Relaxed structures: CuAu(101) on Sc2Si2O7(111) (thortveitite structure)

The metal film is strained to fit the substrate, and the learned potential PET-MAD placed it. DFT then relaxed the substrate's upper half and the film's two nearest planes, with the rest of the film rigid.

The interface (12 Au, 12 Cu, 21 O, 6 Sc and 6 Si atoms), relaxed in r2SCAN+rVV10:
57
Lattice="5.3419 0 0 -0.7554 7.5202 0 0 0 28.0244" pbc="T T F"
O 1.073 7.024 5.5
O 0.231 3.63 5.749
Sc 1.671 4.913 6.073
O 4.245 1.321 6.229
Si 2.969 0.265 6.412
O 3.025 3.629 6.473
Si 4.458 2.968 6.692
O 3.117 6.455 6.745
Sc -0.407 7.149 7.118
O 1.961 0.955 7.489
O 0.691 5.547 7.778
O 4.944 2.961 8.274
O 5.195 0.275 9.023
Sc 1.249 1.953 9.075
O 2.205 3.898 9.331
Si 1.313 5.262 9.255
O 2.259 6.495 9.672
O 3.098 1.545 10.023
Si 3.978 0.186 10.089
Sc 4.004 3.43 10.153
O 0.036 5.114 10.27
O 0.321 2.423 11.016
O 3.836 7.385 11.563
O 3.328 4.449 11.799
Sc -0.419 5.785 12.167
O 1.425 6.444 12.538
Si 0.874 2.403 12.566
O 2.346 1.816 12.682
Si 2.299 5.1 12.87
O 1.026 4.042 13.044
Sc 3.548 0.492 13.328
O -0.143 1.664 13.587
O 3.451 5.836 13.81
Cu 0.186 1.316 15.672
Cu 3.304 6.231 15.834
Au 2.834 1.228 15.983
Au 4.385 3.725 16.029
Cu 1.701 3.756 15.979
Au 0.646 6.258 15.97
Au 4.185 7.449 17.997
Au 1.077 2.368 18.068
Cu 0.04 4.886 18.13
Au 2.668 4.947 18.092
Cu 3.781 2.37 18.157
Cu 1.557 7.377 18.165
Cu -0.046 1.389 20.261
Au 2.625 1.389 20.261
Cu 1.482 3.896 20.261
Au 4.153 3.896 20.261
Au 0.34 6.402 20.261
Cu 3.011 6.402 20.261
Cu 1.454 0.403 22.477
Au 4.125 0.403 22.477
Au 0.312 2.909 22.477
Cu 2.983 2.909 22.477
Au 1.841 5.416 22.477
Cu 4.511 5.416 22.477

The strained film alone (12 Au and 12 Cu atoms), relaxed in r2SCAN+rVV10:
24
Lattice="5.3419 0 0 -0.7554 7.5202 0 0 0 28.0244" pbc="T T F"
Au 2.795 1.275 15.925
Cu 1.631 3.814 15.94
Au 4.317 3.796 15.927
Au 0.508 6.299 15.923
Cu 3.163 6.327 15.944
Cu 0.108 1.308 15.955
Au 1.09 2.426 18.097
Cu 3.797 2.383 18.099
Cu -0.013 4.892 18.101
Au 2.62 4.928 18.1
Cu 1.521 7.394 18.103
Au 4.155 7.443 18.107
Cu -0.046 1.389 20.261
Au 2.625 1.389 20.261
Cu 1.482 3.896 20.261
Au 4.153 3.896 20.261
Au 0.34 6.402 20.261
Cu 3.011 6.402 20.261
Cu 1.454 0.403 22.477
Au 4.125 0.403 22.477
Au 0.312 2.909 22.477
Cu 2.983 2.909 22.477
Au 1.841 5.416 22.477
Cu 4.511 5.416 22.477

The substrate's slab alone (21 O, 6 Sc and 6 Si atoms), relaxed in r2SCAN+rVV10:
33
Lattice="5.3419 0 0 -0.7554 7.5202 0 0 0 28.0244" pbc="T T F"
O 1.073 7.024 5.5
O 0.231 3.63 5.749
Sc 1.671 4.913 6.073
O 4.245 1.321 6.229
Si 2.969 0.265 6.412
O 3.025 3.629 6.473
Si 4.458 2.968 6.692
O 3.117 6.455 6.745
Sc -0.407 7.149 7.118
O 1.961 0.955 7.489
O 0.691 5.547 7.778
O 4.944 2.961 8.274
O 5.195 0.275 9.023
Sc 1.249 1.953 9.075
O 2.205 3.898 9.331
Si 1.313 5.262 9.255
O 2.259 6.495 9.672
Si 3.98 0.183 10.085
O 3.094 1.541 10.067
Sc 4.014 3.432 10.147
O 0.026 5.114 10.26
O 0.342 2.437 11.008
O 3.847 7.367 11.55
O 3.319 4.392 11.81
Sc -0.432 5.73 12.193
O 1.403 6.417 12.511
Si 0.763 2.411 12.615
O 2.149 1.682 12.892
Si 2.302 5.09 12.872
O 1.016 4.05 13.07
Sc 3.562 0.452 13.236
O 4.933 1.812 13.53
O 3.424 5.862 13.799

The strained film alone (12 Au and 12 Cu atoms), relaxed in r2SCAN+rVV10:
24
Lattice="5.3419 0 0 -0.7554 7.5202 0 0 0 28.0244" pbc="T T F"
Cu 2.054 1.914 16.027
Au 4.692 1.95 15.968
Cu 3.583 4.421 16.027
Au 0.879 4.457 15.968
Cu -0.23 6.928 16.027
Au 2.408 6.964 15.968
Cu 3.609 0.888 18.135
Cu -0.204 3.395 18.135
Cu 1.324 5.902 18.135
Au 0.936 0.884 18.174
Au 2.465 3.391 18.174
Au 3.993 5.898 18.174
Cu 1.429 2.307 20.322
Au 4.1 2.307 20.322
Au 0.287 4.814 20.322
Cu 2.958 4.814 20.322
Au 1.816 7.321 20.322
Cu 4.487 7.321 20.322
Au 0.258 1.321 22.538
Cu 2.929 1.321 22.538
Au 1.787 3.828 22.538
Cu 4.458 3.828 22.538
Cu 0.645 6.335 22.538
Au 3.316 6.335 22.538
